Relaxed structures from a DFT study of Mg in place of Zn paired with a vacancy of O at the 180° domain wall on (21-30) in wurtzite ZnO

They can include metastable forms and reference structures, such as a clean host or a free molecule. Learned potentials proposed many of the starting structures, and made any amorphous part.

The defect with the wall at one place (MgO107Zn107), relaxed in r2SCAN+rVV10:
215
Lattice="10.3901 0 0 0 8.5351 0 -0.0003 3.0373 28.6637" pbc="T T T"
O 2.862 0.242 0.374
O 8.05 0.241 0.36
Zn 4.892 0.26 0.385
Zn 10.081 0.256 0.382
O 0.261 2.068 0.743
Zn 2.291 2.05 0.748
O 5.46 2.072 0.743
Zn 7.49 2.052 0.742
O 8.05 5.735 1.443
O 2.858 5.736 1.45
Zn 4.885 5.744 1.466
Zn 10.078 5.742 1.464
O 0.28 7.569 1.786
Zn 2.257 7.56 1.774
O 5.478 7.571 1.787
Zn 7.454 7.561 1.767
O 2.878 2.684 2.496
Zn 4.852 2.688 2.491
O 8.072 2.684 2.493
Zn 10.046 2.687 2.49
Zn 2.254 4.515 2.842
Zn 7.45 4.516 2.84
O 0.28 4.514 2.853
O 5.476 4.515 2.854
O 2.874 8.173 3.546
O 8.068 8.172 3.543
Zn 4.847 8.179 3.553
Zn 10.041 8.179 3.553
O 0.277 1.471 3.91
Zn 2.25 1.465 3.909
O 5.472 1.472 3.91
Zn 7.446 1.465 3.908
O 2.874 5.122 4.61
Zn 4.847 5.126 4.617
O 8.069 5.122 4.609
Zn 10.041 5.125 4.616
O 0.276 6.957 4.961
Zn 2.252 6.954 4.958
O 5.472 6.958 4.962
Zn 7.447 6.955 4.958
O 2.875 2.073 5.672
Zn 4.85 2.076 5.676
O 8.069 2.073 5.672
Zn 10.044 2.075 5.675
O 0.277 3.908 6.023
Zn 2.249 3.905 6.017
O 5.472 3.908 6.025
Zn 7.444 3.905 6.019
O 2.874 7.557 6.724
Zn 4.848 7.565 6.726
O 8.068 7.557 6.727
Zn 10.042 7.564 6.725
O 0.276 0.856 7.086
Zn 2.249 0.851 7.079
O 5.471 0.857 7.087
Zn 7.444 0.852 7.082
O 2.878 4.515 7.779
Zn 4.853 4.515 7.793
O 8.072 4.515 7.782
Zn 10.046 4.515 7.79
O 0.278 6.345 8.14
Zn 2.253 6.342 8.143
O 5.475 6.346 8.14
Zn 7.449 6.343 8.15
O 2.88 1.46 8.844
O 8.074 1.461 8.849
Zn 4.857 1.472 8.859
Zn 10.05 1.469 8.858
O 0.259 3.293 9.183
Zn 2.286 3.287 9.167
O 5.457 3.295 9.186
Zn 7.485 3.29 9.176
O 2.862 6.957 9.891
Zn 4.891 6.978 9.889
O 8.049 6.954 9.904
Zn 10.079 6.973 9.89
Zn 2.29 8.77 10.243
O 0.261 8.784 10.256
O 5.46 8.789 10.258
Zn 7.49 8.772 10.253
Zn 0.296 3.912 11.047
O 2.327 3.898 11.035
Zn 5.494 3.915 11.05
O 7.523 3.9 11.046
Zn 2.897 5.707 11.409
O 4.928 5.728 11.409
Zn 8.09 5.71 11.432
O 10.119 5.724 11.407
Zn 0.301 9.393 12.124
O 2.329 9.387 12.108
Zn 5.498 9.397 12.126
O 7.525 9.388 12.121
Zn 2.929 2.676 12.431
O 4.905 2.688 12.449
Zn 8.123 2.679 12.446
O 10.099 2.684 12.444
Zn 0.335 6.341 13.155
O 2.31 6.339 13.158
Zn 5.535 6.342 13.157
O 7.51 6.335 13.191
Zn 2.934 8.169 13.502
O 4.909 8.169 13.515
Zn 8.126 8.175 13.523
O 10.1 8.168 13.515
Zn 0.342 3.293 14.207
O 2.314 3.29 14.202
Zn 5.535 3.296 14.212
O 7.506 3.291 14.22
Zn 2.934 5.117 14.569
O 4.91 5.123 14.574
Zn 8.133 5.11 14.613
O 10.105 5.119 14.567
Zn 0.342 8.778 15.277
O 2.315 8.777 15.269
Zn 5.536 8.783 15.276
O 7.511 8.788 15.296
Zn 2.933 2.075 15.617
O 4.911 2.079 15.624
Zn 8.131 2.097 15.65
O 10.105 2.074 15.614
Zn 0.325 5.705 16.337
O 2.308 5.711 16.335
Zn 5.545 5.726 16.329
O 7.52 5.699 16.393
Zn 2.928 7.548 16.672
Zn 8.142 7.547 16.681
O 10.113 7.548 16.673
O 4.905 7.551 16.669
Zn 0.323 2.7 17.373
O 2.307 2.696 17.376
Zn 5.547 2.677 17.383
O 7.523 2.717 17.422
Zn 2.992 4.509 17.743
O 4.965 4.518 17.773
O 10.046 4.512 17.751
Zn 8.065 4.565 17.934
Zn 0.328 8.153 18.447
O 2.31 8.151 18.44
Zn 5.543 8.155 18.425
O 7.519 8.117 18.462
Zn 2.922 9.988 18.771
O 4.903 9.977 18.771
Zn 8.14 9.958 18.784
O 10.112 9.988 18.772
Mg 0.352 5.118 19.471
O 2.298 5.118 19.471
Zn 5.803 5.115 19.473
Zn 8.066 6.733 19.782
Zn 2.993 6.917 19.818
O 4.965 6.884 19.814
O 10.046 6.909 19.815
Zn 0.325 10.633 20.533
O 2.308 10.628 20.528
Zn 5.543 10.61 20.519
O 7.517 10.669 20.511
Zn 8.065 4.036 20.699
O 4.963 3.93 20.829
O 10.046 3.919 20.845
Zn 2.991 3.913 20.851
O 7.522 7.539 21.516
Zn 0.323 7.556 21.549
O 2.307 7.552 21.555
Zn 5.547 7.554 21.573
Zn 2.929 9.382 21.916
O 4.909 9.381 21.913
Zn 8.132 9.387 21.878
O 10.105 9.384 21.92
O 7.52 4.518 22.547
Zn 0.324 4.499 22.602
O 2.307 4.505 22.604
Zn 5.545 4.518 22.617
Zn 2.927 6.336 22.972
O 4.905 6.34 22.977
Zn 8.141 6.343 22.958
O 10.113 6.336 22.974
Zn 0.338 9.989 23.684
O 2.314 9.99 23.682
Zn 5.534 9.992 23.679
O 7.508 9.984 23.652
Zn 2.935 3.289 24.013
O 4.912 3.293 24.013
Zn 8.132 3.289 23.963
O 10.104 3.288 24.019
Zn 0.342 6.946 24.733
O 2.315 6.941 24.737
Zn 5.534 6.949 24.736
O 7.508 6.941 24.718
Zn 2.941 8.769 25.088
O 4.913 8.777 25.092
Zn 8.133 8.773 25.071
O 10.105 8.772 25.093
O 7.51 3.894 25.742
Zn 0.334 3.896 25.784
O 2.31 3.897 25.778
Zn 5.535 3.896 25.784
O 4.91 5.724 26.144
Zn 8.129 5.719 26.135
O 10.102 5.724 26.143
Zn 2.936 5.721 26.151
O 7.505 9.38 26.839
Zn 0.333 9.388 26.862
O 2.309 9.38 26.852
Zn 5.53 9.391 26.864
Zn 8.097 11.211 27.148
Zn 2.902 11.207 27.168
O 4.931 11.216 27.182
O 10.123 11.213 27.181
O 2.328 6.34 27.897
O 7.525 6.339 27.885
Zn 0.297 6.357 27.89
Zn 5.495 6.361 27.891
Zn 8.092 8.155 28.241
Zn 2.896 8.154 28.25
O 4.927 8.171 28.261
O 10.121 8.168 28.26

The defect with the wall at one place (MgO107Zn107), relaxed in r2SCAN+rVV10:
215
Lattice="10.3901 0 0 0 8.5351 0 -0.0003 3.0373 28.6637" pbc="T T T"
O 2.863 0.244 0.397
O 8.056 0.245 0.414
Zn 4.894 0.257 0.411
Zn 10.085 0.261 0.414
O 0.26 2.075 0.769
Zn 2.292 2.052 0.766
O 5.461 2.069 0.77
Zn 7.489 2.055 0.802
O 2.86 5.734 1.47
Zn 4.889 5.739 1.488
O 8.053 5.733 1.49
Zn 10.08 5.743 1.492
O 0.285 7.569 1.811
Zn 2.261 7.557 1.792
O 5.48 7.566 1.809
Zn 7.455 7.56 1.815
O 2.881 2.685 2.512
Zn 4.856 2.687 2.518
Zn 10.039 2.688 2.514
O 8.066 2.68 2.563
O 0.279 4.513 2.879
Zn 2.254 4.512 2.859
O 5.479 4.513 2.876
Zn 7.452 4.521 2.894
O 2.873 8.172 3.564
Zn 4.846 8.175 3.572
O 8.072 8.171 3.588
Zn 10.042 8.176 3.573
O 0.276 1.469 3.928
Zn 2.251 1.464 3.918
O 5.476 1.465 3.927
Zn 7.446 1.454 3.99
O 2.872 5.119 4.625
Zn 4.846 5.125 4.636
Zn 10.039 5.123 4.639
O 8.065 5.135 4.669
Zn 2.253 6.949 4.97
O 0.276 6.953 4.981
O 5.475 6.954 4.975
Zn 7.447 6.982 5.024
O 2.886 2.073 5.676
Zn 4.866 2.063 5.694
Zn 10.024 2.069 5.679
O 8.051 2.034 5.778
O 0.272 3.895 6.04
Zn 2.249 3.898 6.031
O 5.472 3.899 6.031
Zn 7.443 3.889 6.056
O 2.889 7.557 6.729
Zn 4.87 7.567 6.741
Zn 10.019 7.56 6.731
O 8.046 7.615 6.797
Zn 2.248 0.841 7.056
O 0.269 0.85 7.088
O 5.495 0.855 7.106
Zn 7.479 0.927 7.351
O 2.882 4.513 7.787
Zn 4.861 4.5 7.798
O 8.053 4.452 7.844
Zn 10.027 4.518 7.795
O 0.273 6.341 8.138
Zn 2.252 6.341 8.134
O 5.476 6.329 8.137
Zn 7.448 6.304 8.155
O 2.821 1.463 8.838
Zn 4.788 1.462 8.838
Mg 10.133 1.463 8.84
Zn 7.477 3.034 9.14
O 0.269 3.286 9.192
Zn 2.247 3.315 9.197
O 5.492 3.264 9.185
O 2.886 6.947 9.894
Zn 4.867 6.963 9.893
O 8.055 7.035 9.88
Zn 10.025 6.952 9.9
Zn 7.479 8.95 10.028
O 0.272 8.781 10.239
O 5.493 8.792 10.222
Zn 2.25 8.76 10.262
Zn 4.869 3.901 10.934
O 8.047 3.88 10.864
Zn 10.02 3.91 10.946
O 2.888 3.903 10.95
Zn 7.449 5.735 11.237
O 0.275 5.729 11.294
Zn 2.253 5.728 11.3
O 5.477 5.73 11.293
O 8.052 9.396 11.894
O 2.887 9.39 12.001
Zn 4.867 9.389 11.983
Zn 10.024 9.388 11.999
O 0.273 2.682 12.343
Zn 7.445 2.689 12.318
Zn 2.25 2.681 12.351
O 5.474 2.684 12.353
O 8.069 6.328 13.016
O 2.875 6.341 13.059
Zn 4.852 6.339 13.053
Zn 10.041 6.34 13.059
Zn 7.448 8.172 13.319
O 0.274 8.173 13.397
Zn 2.249 8.171 13.402
O 5.478 8.17 13.393
O 2.871 3.289 14.112
Zn 4.845 3.294 14.107
O 8.071 3.287 14.082
Zn 10.043 3.295 14.106
Zn 7.443 5.119 14.436
O 0.276 5.122 14.465
Zn 2.248 5.117 14.463
O 5.472 5.12 14.464
O 8.066 8.776 15.105
O 2.881 8.782 15.16
Zn 4.857 8.779 15.156
Zn 10.039 8.78 15.164
O 0.278 2.072 15.515
Zn 2.252 2.07 15.526
O 5.477 2.072 15.515
Zn 7.449 2.067 15.5
O 2.88 5.728 16.225
Zn 4.856 5.736 16.233
O 8.073 5.727 16.204
Zn 10.048 5.738 16.235
Zn 2.287 7.554 16.545
Zn 7.481 7.559 16.512
O 0.257 7.563 16.557
O 5.457 7.56 16.552
O 2.862 2.69 17.271
Zn 4.892 2.705 17.262
O 8.054 2.687 17.251
Zn 10.083 2.711 17.262
O 0.262 4.52 17.632
Zn 2.293 4.502 17.623
O 5.459 4.516 17.63
Zn 7.487 4.503 17.607
Zn 0.297 8.181 18.422
O 2.326 8.163 18.412
Zn 5.502 8.176 18.415
O 7.532 8.161 18.389
Zn 2.901 9.97 18.783
O 4.93 9.987 18.776
Zn 8.089 9.973 18.772
O 10.119 9.994 18.776
Zn 0.305 5.13 19.501
O 2.332 5.123 19.485
Zn 5.504 5.128 19.497
O 7.532 5.12 19.474
Zn 2.935 6.946 19.808
Zn 8.126 6.947 19.798
O 4.911 6.955 19.819
O 10.101 6.956 19.822
Zn 0.339 10.609 20.524
O 2.313 10.606 20.53
Zn 5.535 10.608 20.523
O 7.509 10.604 20.524
Zn 2.937 3.9 20.875
O 4.911 3.9 20.885
Zn 8.131 3.901 20.871
O 10.104 3.9 20.887
Zn 0.344 7.565 21.586
O 2.317 7.559 21.579
Zn 5.54 7.564 21.585
O 7.512 7.558 21.574
Zn 2.941 9.385 21.941
O 4.914 9.392 21.941
Zn 8.136 9.385 21.939
O 10.108 9.393 21.942
Zn 0.344 4.511 22.649
O 2.316 4.508 22.642
Zn 5.54 4.511 22.647
O 7.512 4.507 22.64
Zn 2.939 6.339 22.989
O 4.915 6.342 22.992
Zn 8.133 6.34 22.989
O 10.108 6.343 22.993
Zn 0.341 9.996 23.707
O 2.316 9.994 23.703
Zn 5.537 9.996 23.706
O 7.512 9.993 23.703
Zn 2.941 3.289 24.047
Zn 8.136 3.29 24.05
O 4.914 3.293 24.053
O 10.108 3.293 24.055
Zn 0.342 6.95 24.756
O 2.316 6.942 24.754
Zn 5.539 6.949 24.756
O 7.512 6.942 24.758
Zn 2.941 8.77 25.108
O 4.914 8.776 25.115
Zn 8.137 8.771 25.113
O 10.109 8.777 25.117
Zn 0.337 3.9 25.823
O 2.311 3.9 25.809
Zn 5.534 3.899 25.82
O 7.508 3.9 25.814
Zn 2.938 5.726 26.171
O 4.912 5.729 26.169
Zn 8.13 5.727 26.181
O 10.104 5.73 26.168
Zn 0.332 9.391 26.889
O 2.309 9.38 26.873
Zn 5.531 9.388 26.887
O 7.506 9.38 26.88
Zn 2.904 11.205 27.194
O 4.931 11.211 27.211
Zn 8.093 11.209 27.207
O 10.121 11.215 27.215
O 2.326 6.343 27.917
O 7.532 6.337 27.937
Zn 0.297 6.364 27.916
Zn 5.502 6.357 27.918
Zn 2.9 8.154 28.27
O 4.929 8.167 28.283
Zn 8.088 8.156 28.285
O 10.118 8.174 28.288

The defect with the wall at one place (MgO107Zn107), relaxed in r2SCAN+rVV10:
215
Lattice="10.3901 0 0 0 8.5351 0 -0.0003 3.0373 28.6637" pbc="T T T"
O 2.867 0.245 0.388
O 8.06 0.244 0.387
Zn 4.897 0.26 0.4
Zn 10.091 0.26 0.398
O 0.268 2.073 0.754
Zn 2.298 2.055 0.759
O 5.464 2.074 0.756
Zn 7.494 2.055 0.76
O 2.865 5.738 1.463
Zn 4.892 5.745 1.48
O 8.057 5.737 1.465
Zn 10.085 5.745 1.477
O 0.288 7.572 1.8
Zn 2.264 7.562 1.787
O 5.484 7.572 1.803
Zn 7.46 7.563 1.79
O 2.884 2.687 2.508
Zn 4.859 2.69 2.505
O 8.078 2.686 2.511
Zn 10.052 2.69 2.502
O 0.287 4.517 2.866
Zn 2.261 4.517 2.856
O 5.482 4.517 2.87
Zn 7.457 4.517 2.862
O 2.881 8.175 3.56
Zn 4.854 8.181 3.568
O 8.075 8.175 3.565
Zn 10.047 8.181 3.565
O 0.283 1.474 3.92
Zn 2.257 1.468 3.921
O 5.479 1.474 3.925
Zn 7.452 1.469 3.927
O 2.881 5.121 4.625
Zn 4.854 5.125 4.634
O 8.074 5.119 4.635
Zn 10.047 5.125 4.629
O 0.283 6.956 4.97
Zn 2.258 6.954 4.968
O 5.479 6.958 4.975
Zn 7.453 6.954 4.976
O 2.882 2.076 5.684
Zn 4.856 2.079 5.691
O 8.075 2.076 5.693
Zn 10.05 2.077 5.685
O 0.282 3.909 6.038
Zn 2.256 3.906 6.034
O 5.479 3.91 6.045
Zn 7.451 3.907 6.052
O 2.88 7.557 6.734
Zn 4.854 7.564 6.738
O 8.074 7.556 6.745
Zn 10.047 7.562 6.733
O 0.286 0.853 7.089
Zn 2.259 0.85 7.09
O 5.476 0.857 7.101
Zn 7.448 0.851 7.098
O 2.886 4.513 7.799
Zn 4.862 4.513 7.815
O 8.072 4.513 7.825
Zn 10.048 4.513 7.804
O 0.283 6.343 8.145
Zn 2.257 6.341 8.151
O 5.479 6.347 8.153
Zn 7.452 6.348 8.171
O 2.89 1.46 8.855
Zn 4.866 1.47 8.874
O 8.079 1.457 8.864
Zn 10.053 1.462 8.855
O 0.261 3.284 9.189
Zn 2.288 3.283 9.182
O 5.472 3.292 9.207
Zn 7.502 3.279 9.226
O 2.859 6.963 9.899
Zn 4.889 6.985 9.899
O 8.051 6.968 9.925
Zn 10.087 6.97 9.895
O 0.26 8.782 10.257
Zn 2.288 8.776 10.256
O 5.473 8.79 10.276
Zn 7.507 8.793 10.292
Zn 0.272 3.875 11.057
O 2.316 3.877 11.055
Zn 5.494 3.907 11.068
O 7.527 3.86 11.115
Zn 2.878 5.695 11.4
O 4.913 5.715 11.397
Zn 8.101 5.686 11.413
O 10.127 5.705 11.395
Zn 0.271 9.407 12.116
O 2.315 9.405 12.114
Zn 5.5 9.392 12.142
O 7.531 9.425 12.161
Zn 2.974 2.676 12.452
O 4.95 2.693 12.499
O 10.035 2.682 12.467
Zn 8.051 2.729 12.645
Zn 5.534 6.328 13.138
Zn 0.318 6.321 13.157
O 2.299 6.321 13.156
O 7.51 6.286 13.178
O 4.891 8.143 13.501
Zn 8.128 8.125 13.5
Zn 2.91 8.156 13.488
O 10.1 8.152 13.495
Mg 0.345 3.29 14.189
O 2.29 3.29 14.189
Zn 5.802 3.291 14.199
Zn 8.057 4.897 14.5
Zn 2.988 5.085 14.535
O 4.958 5.057 14.532
O 10.037 5.079 14.531
O 2.3 8.796 15.249
Zn 5.538 8.781 15.247
O 7.51 8.837 15.232
Zn 0.32 8.802 15.255
Zn 8.056 2.205 15.418
O 4.956 2.101 15.548
Zn 2.982 2.083 15.567
O 10.039 2.088 15.561
O 7.516 5.708 16.233
Zn 0.317 5.725 16.263
O 2.3 5.722 16.271
Zn 5.541 5.724 16.291
O 4.902 7.55 16.634
Zn 2.922 7.551 16.635
Zn 8.126 7.556 16.598
O 10.099 7.552 16.638
Zn 0.318 2.668 17.32
O 2.301 2.674 17.324
Zn 5.539 2.688 17.337
O 7.514 2.686 17.269
Zn 2.921 4.506 17.688
O 4.899 4.51 17.695
Zn 8.135 4.513 17.674
O 10.107 4.506 17.69
Zn 0.334 8.16 18.399
O 2.309 8.162 18.4
Zn 5.531 8.164 18.396
O 7.503 8.155 18.37
Zn 2.928 9.997 18.738
O 4.907 9.998 18.735
Zn 8.125 9.996 18.69
O 10.099 9.992 18.74
Zn 0.337 5.115 19.45
O 7.504 5.115 19.435
O 2.311 5.116 19.453
Zn 5.53 5.118 19.454
Zn 2.934 6.946 19.809
O 4.909 6.949 19.809
Zn 8.127 6.949 19.793
O 10.101 6.944 19.81
Zn 0.334 10.602 20.501
O 2.31 10.601 20.505
Zn 5.535 10.602 20.501
O 7.51 10.598 20.47
Zn 8.13 3.893 20.846
Zn 2.936 3.896 20.861
O 4.911 3.896 20.862
O 10.103 3.897 20.861
Zn 0.337 7.557 21.569
O 2.312 7.556 21.571
Zn 5.535 7.558 21.57
O 7.509 7.556 21.558
Zn 2.937 9.387 21.919
O 4.912 9.39 21.919
Zn 8.13 9.391 21.9
O 10.104 9.389 21.92
Zn 0.339 4.507 22.621
O 2.314 4.507 22.623
Zn 5.536 4.507 22.623
O 7.511 4.505 22.611
Zn 2.938 6.337 22.98
O 4.913 6.338 22.98
Zn 8.133 6.337 22.971
O 10.107 6.338 22.981
Zn 0.339 9.995 23.684
O 2.315 9.993 23.685
Zn 5.536 9.995 23.685
O 7.512 9.993 23.671
Zn 2.941 3.289 24.031
O 4.914 3.292 24.036
Zn 8.136 3.289 24.024
O 10.109 3.292 24.035
Zn 0.343 6.949 24.741
O 2.317 6.944 24.743
Zn 5.539 6.949 24.742
O 7.512 6.943 24.736
Zn 2.943 8.773 25.093
O 4.916 8.778 25.098
Zn 8.137 8.774 25.085
O 10.109 8.778 25.098
Zn 0.339 3.9 25.802
O 2.314 3.901 25.794
Zn 5.535 3.9 25.803
O 7.51 3.9 25.789
Zn 2.939 5.727 26.16
O 4.913 5.73 26.155
Zn 8.134 5.728 26.157
O 10.107 5.73 26.154
Zn 0.337 9.391 26.87
O 2.313 9.382 26.859
Zn 5.533 9.391 26.871
O 7.509 9.381 26.854
Zn 2.906 11.208 27.182
O 4.934 11.215 27.198
Zn 8.101 11.208 27.18
O 10.128 11.215 27.197
O 2.334 6.346 27.908
O 7.53 6.344 27.907
Zn 0.303 6.364 27.902
Zn 5.5 6.363 27.904
Zn 2.902 8.159 28.261
O 4.933 8.174 28.273
Zn 8.095 8.159 28.26
O 10.125 8.174 28.272

The defect with the wall at one place (MgO107Zn107), relaxed in r2SCAN+rVV10:
215
Lattice="10.3901 0 0 0 8.5351 0 -0.0003 3.0373 28.6637" pbc="T T T"
O 2.86 0.241 0.388
O 8.054 0.241 0.388
Zn 4.891 0.257 0.4
Zn 10.084 0.257 0.4
O 0.261 2.071 0.754
Zn 2.291 2.052 0.758
O 5.457 2.071 0.754
Zn 7.487 2.053 0.759
O 2.857 5.734 1.464
Zn 4.885 5.742 1.48
O 8.05 5.734 1.466
Zn 10.078 5.741 1.481
O 0.281 7.569 1.803
Zn 2.257 7.559 1.789
O 5.477 7.569 1.803
Zn 7.453 7.56 1.791
O 2.877 2.686 2.506
Zn 4.851 2.689 2.502
O 8.071 2.686 2.509
Zn 10.045 2.689 2.501
O 0.279 4.515 2.872
Zn 2.254 4.515 2.86
O 5.475 4.515 2.871
Zn 7.45 4.516 2.866
O 2.873 8.171 3.562
Zn 4.846 8.178 3.569
O 8.068 8.172 3.565
Zn 10.04 8.177 3.569
O 0.276 1.471 3.919
Zn 2.249 1.465 3.918
O 5.471 1.473 3.92
Zn 7.444 1.467 3.923
O 2.873 5.119 4.629
Zn 4.847 5.124 4.635
O 8.067 5.118 4.638
Zn 10.04 5.123 4.637
O 0.275 6.955 4.977
Zn 2.251 6.953 4.973
O 5.472 6.957 4.976
Zn 7.447 6.954 4.978
O 2.875 2.076 5.678
Zn 4.849 2.08 5.683
O 8.067 2.078 5.687
Zn 10.04 2.076 5.681
O 0.273 3.905 6.048
Zn 2.248 3.904 6.042
O 5.473 3.909 6.046
Zn 7.447 3.908 6.061
O 2.874 7.557 6.74
Zn 4.849 7.563 6.742
O 8.068 7.559 6.747
Zn 10.043 7.559 6.745
O 0.279 0.856 7.087
Zn 2.252 0.855 7.084
O 5.47 0.859 7.093
Zn 7.442 0.856 7.095
O 2.87 4.505 7.808
Zn 4.844 4.518 7.807
O 8.067 4.509 7.834
Zn 10.042 4.51 7.813
Zn 2.248 6.337 8.149
O 0.276 6.34 8.155
O 5.47 6.348 8.157
Zn 7.442 6.346 8.164
O 2.878 1.465 8.848
Zn 4.853 1.466 8.861
O 8.077 1.469 8.854
Zn 10.05 1.461 8.852
O 0.272 3.289 9.23
Zn 2.249 3.289 9.229
O 5.477 3.294 9.21
Zn 7.448 3.285 9.254
O 2.875 6.946 9.917
Zn 10.055 6.943 9.931
Zn 4.852 6.973 9.925
O 8.076 6.965 9.93
O 0.256 8.771 10.246
Zn 2.281 8.773 10.236
O 5.472 8.79 10.258
Zn 7.505 8.803 10.272
O 2.888 3.9 10.966
Zn 4.914 3.934 10.961
O 7.998 3.874 11.04
Zn 10.025 3.891 10.974
O 0.251 5.7 11.316
Zn 2.282 5.703 11.304
Zn 7.488 5.723 11.307
O 5.462 5.751 11.311
Zn 0.273 9.41 12.098
O 2.318 9.401 12.097
Zn 5.505 9.406 12.119
O 7.536 9.433 12.143
Zn 2.961 2.65 12.484
O 4.987 2.698 12.498
O 10.048 2.66 12.499
Zn 8.026 2.726 12.679
Zn 0.281 6.324 13.186
O 2.319 6.324 13.17
Zn 5.507 6.345 13.179
O 7.54 6.296 13.192
Zn 8.133 8.132 13.483
Zn 2.91 8.152 13.475
O 4.893 8.161 13.49
O 10.107 8.156 13.489
Mg 0.356 3.289 14.191
O 2.298 3.292 14.193
Zn 5.824 3.298 14.177
Zn 8.061 4.903 14.486
Zn 2.993 5.09 14.527
O 4.965 5.056 14.534
O 10.041 5.073 14.537
Zn 0.33 8.807 15.249
O 2.311 8.805 15.241
Zn 5.547 8.793 15.238
O 7.519 8.84 15.224
Zn 8.07 2.198 15.429
O 4.973 2.115 15.541
Zn 3.001 2.085 15.572
O 10.05 2.091 15.568
O 7.525 5.705 16.23
Zn 0.328 5.726 16.269
O 2.31 5.723 16.271
Zn 5.551 5.727 16.294
Zn 2.93 7.554 16.625
O 4.911 7.555 16.623
Zn 8.133 7.555 16.587
O 10.107 7.555 16.631
Zn 0.33 2.67 17.325
O 2.313 2.677 17.324
Zn 5.548 2.692 17.335
O 7.523 2.689 17.271
Zn 2.929 4.509 17.689
O 4.907 4.513 17.695
Zn 8.144 4.516 17.675
O 10.116 4.508 17.692
Zn 0.342 8.16 18.394
O 2.317 8.163 18.393
Zn 5.538 8.165 18.388
O 7.511 8.155 18.363
Zn 2.937 9.996 18.738
O 4.915 9.999 18.731
Zn 8.133 9.994 18.69
O 10.107 9.992 18.741
O 7.511 5.116 19.435
Zn 0.344 5.117 19.453
O 2.318 5.117 19.454
Zn 5.537 5.12 19.456
Zn 2.94 6.948 19.806
O 10.107 6.946 19.806
O 4.915 6.952 19.803
Zn 8.133 6.951 19.789
Zn 0.34 10.601 20.503
O 2.316 10.601 20.503
Zn 5.54 10.601 20.499
O 7.515 10.596 20.469
Zn 8.134 3.892 20.846
Zn 2.941 3.895 20.861
O 4.916 3.895 20.861
O 10.107 3.896 20.861
Zn 0.341 7.557 21.568
O 2.316 7.555 21.568
Zn 5.538 7.558 21.567
O 7.512 7.555 21.555
Zn 2.94 9.386 21.919
O 4.915 9.39 21.916
Zn 8.133 9.39 21.9
O 10.107 9.388 21.92
Zn 0.341 4.506 22.623
O 2.316 4.505 22.622
Zn 5.538 4.506 22.623
O 7.512 4.503 22.61
Zn 2.939 6.336 22.978
O 4.914 6.337 22.977
Zn 8.134 6.336 22.969
O 10.108 6.337 22.978
Zn 0.339 9.993 23.686
O 2.315 9.991 23.684
Zn 5.536 9.994 23.684
O 7.512 9.991 23.671
Zn 2.941 3.287 24.031
O 4.914 3.291 24.035
Zn 8.136 3.288 24.024
O 10.108 3.291 24.035
Zn 0.341 6.947 24.74
O 2.315 6.941 24.741
Zn 5.537 6.947 24.739
O 7.511 6.94 24.734
Zn 2.941 8.77 25.093
O 4.914 8.776 25.097
Zn 8.135 8.771 25.085
O 10.108 8.776 25.099
Zn 0.336 3.897 25.804
O 2.311 3.898 25.793
Zn 5.532 3.897 25.804
O 7.507 3.897 25.788
Zn 2.936 5.724 26.159
O 4.91 5.728 26.152
Zn 8.13 5.725 26.155
O 10.104 5.728 26.153
Zn 0.332 9.388 26.872
O 2.309 9.378 26.859
Zn 5.529 9.388 26.871
O 7.505 9.378 26.854
Zn 2.902 11.205 27.183
O 4.93 11.213 27.198
Zn 8.096 11.205 27.18
O 10.124 11.212 27.198
O 2.328 6.342 27.906
O 7.525 6.342 27.905
Zn 0.298 6.361 27.902
Zn 5.494 6.361 27.902
Zn 2.896 8.155 28.262
O 4.927 8.172 28.273
Zn 8.09 8.157 28.262
O 10.12 8.172 28.275
